Relaxed point defects in Zr2Ni3Al5 (R3m)

Each is one defect in a periodic cell, named by the atoms that it adds and removes. Nearby atoms may have rearranged, and its site needn't be the most stable one. Unless it was free, the lattice is the bulk crystal's, which may come from another functional.

One Zr vacancy (Al30Ni18Zr11, net moment 1.2 μB), relaxed in r2SCAN:
59
Lattice="4.2723 7.3998 0 4.2723 -7.3998 0 0 24.666 -13.9251" pbc="T T T"
Ni 2.128 20.974 -13.913
Ni 4.261 24.669 -13.913
Al 4.252 22.211 -12.939
Al 2.829 26.339 -12.747
Al 5.673 26.324 -12.742
Al 4.238 28.779 -12.747
Zr 4.246 19.215 -12.415
Zr 1.678 23.697 -12.415
Zr 6.844 23.715 -12.415
Al 2.174 21.014 -11.207
Al 6.264 21.049 -11.192
Al 4.249 24.609 -11.207
Ni 4.243 14.796 -10.456
Ni 6.397 18.527 -10.456
Ni 4.196 22.244 -10.468
Ni 2.024 18.564 -10.401
Al 4.166 12.395 -10.326
Ni 4.244 17.282 -10.141
Al 2.058 16.001 -9.591
Al 4.261 19.817 -9.591
Al 6.4 16.038 -9.55
Zr 4.307 10.421 -8.249
Zr 5.945 13.259 -8.249
Al 4.204 15.544 -8.127
Al 2.896 18.061 -8.141
Al 5.73 18.187 -8.127
Al 4.305 7.381 -8
Ni 3.151 12.981 -7.951
Ni 6.39 16.044 -6.968
Ni 6.419 8.654 -6.948
Ni 8.532 12.314 -6.948
Al 5.788 6.525 -5.954
Al 4.312 17.243 -5.958
Al 2.897 6.583 -5.802
Al 4.292 8.999 -5.802
Zr 2.726 11.37 -5.58
Zr 5.94 11.37 -5.58
Zr 4.334 14.154 -5.58
Al 4.325 4.809 -4.362
Al 6.542 8.649 -4.362
Al 2.058 8.678 -4.326
Ni 6.398 6.172 -3.558
Ni 2.195 6.187 -3.488
Ni 4.284 9.805 -3.488
Ni 4.281 2.461 -3.433
Al 4.296 7.386 -3.438
Ni 4.291 12.322 -3.326
Al 4.284 -0.022 -2.717
Al 2.131 3.703 -2.721
Al 6.433 3.701 -2.717
Zr 1.789 1.042 -1.435
Zr 6.774 1.022 -1.408
Zr 4.264 5.33 -1.435
Al 4.27 -4.111 -1.165
Al 2.831 -1.635 -1.172
Al 5.695 -1.643 -1.165
Al 4.273 2.466 -0.955
Ni 4.3 7.384 -0.081
Ni 6.389 -3.689 0.001

One Ni vacancy (Al30Ni17Zr12), relaxed in r2SCAN:
59
Lattice="4.2723 7.3998 0 4.2723 -7.3998 0 0 24.666 -13.9251" pbc="T T T"
Ni 2.14 20.968 -13.922
Ni 6.405 20.968 -13.922
Ni 4.272 24.662 -13.922
Al 4.272 22.199 -12.918
Al 2.852 26.312 -12.778
Al 5.693 26.312 -12.778
Al 4.272 28.773 -12.778
Zr 4.272 19.137 -12.581
Zr 1.62 23.731 -12.581
Zr 6.924 23.731 -12.581
Al 2.238 21.025 -11.319
Al 6.306 21.025 -11.319
Al 4.272 24.548 -11.319
Ni 4.272 14.753 -10.462
Ni 2.096 18.523 -10.462
Ni 6.449 18.523 -10.462
Al 4.272 12.333 -10.406
Ni 4.272 22.199 -10.398
Ni 4.272 17.266 -10.325
Al 2.157 16.045 -9.705
Al 6.387 16.045 -9.705
Al 4.272 19.708 -9.705
Zr 4.272 10.261 -8.408
Zr 2.478 13.369 -8.408
Zr 6.066 13.369 -8.408
Al 4.272 15.62 -8.141
Al 2.846 18.089 -8.141
Al 5.698 18.089 -8.141
Al 4.272 7.4 -7.927
Ni 4.272 12.333 -7.082
Ni 4.272 4.918 -6.953
Ni 2.123 8.64 -6.953
Ni 6.421 8.64 -6.953
Al 4.272 17.266 -5.982
Al 2.85 6.578 -5.803
Al 5.695 6.578 -5.803
Al 4.272 9.043 -5.803
Zr 2.599 11.367 -5.481
Zr 5.945 11.367 -5.481
Zr 4.272 14.265 -5.481
Al 4.272 4.835 -4.271
Al 2.051 8.682 -4.271
Al 6.493 8.682 -4.271
Ni 4.272 2.467 -3.493
Ni 2.166 6.184 -3.497
Ni 6.378 6.184 -3.497
Al 4.272 7.4 -3.47
Ni 4.272 9.831 -3.497
Ni 4.272 12.333 -3.217
Al 4.272 0.047 -2.634
Al 2.177 3.676 -2.634
Al 6.368 3.676 -2.634
Zr 1.623 0.937 -1.319
Zr 6.921 0.937 -1.319
Zr 4.272 5.525 -1.319
Al 4.272 -4.088 -1.178
Al 2.868 -1.656 -1.178
Al 5.677 -1.656 -1.178
Al 4.272 2.467 -1.009

One Al vacancy (Al29Ni18Zr12), relaxed in r2SCAN:
59
Lattice="4.2723 7.3998 0 4.2723 -7.3998 0 0 24.666 -13.9251" pbc="T T T"
Ni 2.235 21.023 -13.826
Ni 6.309 21.023 -13.826
Ni 4.272 24.552 -13.826
Al 4.272 22.199 -12.907
Al 2.912 26.347 -12.78
Al 5.633 26.347 -12.78
Al 4.272 28.703 -12.78
Zr 4.272 19.171 -12.529
Zr 1.65 23.713 -12.529
Zr 6.895 23.713 -12.529
Al 2.241 21.026 -11.288
Al 6.304 21.026 -11.288
Al 4.272 24.545 -11.288
Ni 4.272 14.763 -10.474
Ni 2.104 18.518 -10.474
Ni 6.44 18.518 -10.474
Al 4.272 12.333 -10.401
Ni 4.272 22.199 -10.363
Ni 4.272 17.266 -10.247
Al 2.149 16.04 -9.673
Al 6.396 16.04 -9.673
Al 4.272 19.718 -9.673
Zr 4.272 10.271 -8.403
Zr 2.487 13.364 -8.403
Zr 6.058 13.364 -8.403
Al 4.272 15.627 -8.145
Al 2.853 18.086 -8.145
Al 5.692 18.086 -8.145
Al 4.272 7.4 -7.925
Ni 4.272 12.333 -7.072
Ni 2.136 16.033 -6.967
Ni 6.408 16.033 -6.967
Ni 4.272 19.732 -6.967
Al 4.272 17.266 -5.985
Al 2.856 6.582 -5.806
Al 5.688 6.582 -5.806
Al 4.272 9.035 -5.806
Zr 2.587 11.36 -5.515
Zr 5.958 11.36 -5.515
Zr 4.272 14.279 -5.515
Al 4.272 4.856 -4.298
Al 2.069 8.672 -4.298
Al 6.475 8.672 -4.298
Ni 4.272 2.467 -3.545
Ni 2.158 6.179 -3.524
Ni 6.387 6.179 -3.524
Ni 4.272 9.841 -3.524
Al 4.272 7.4 -3.222
Ni 4.272 12.333 -3.235
Al 4.272 -0.012 -2.696
Al 2.126 3.706 -2.696
Al 6.419 3.706 -2.696
Zr 1.958 1.13 -1.398
Zr 6.587 1.13 -1.398
Zr 4.272 5.139 -1.398
Al 4.272 -4.134 -1.184
Al 2.828 -1.633 -1.184
Al 5.717 -1.633 -1.184
Ni 4.272 7.4 -0.347
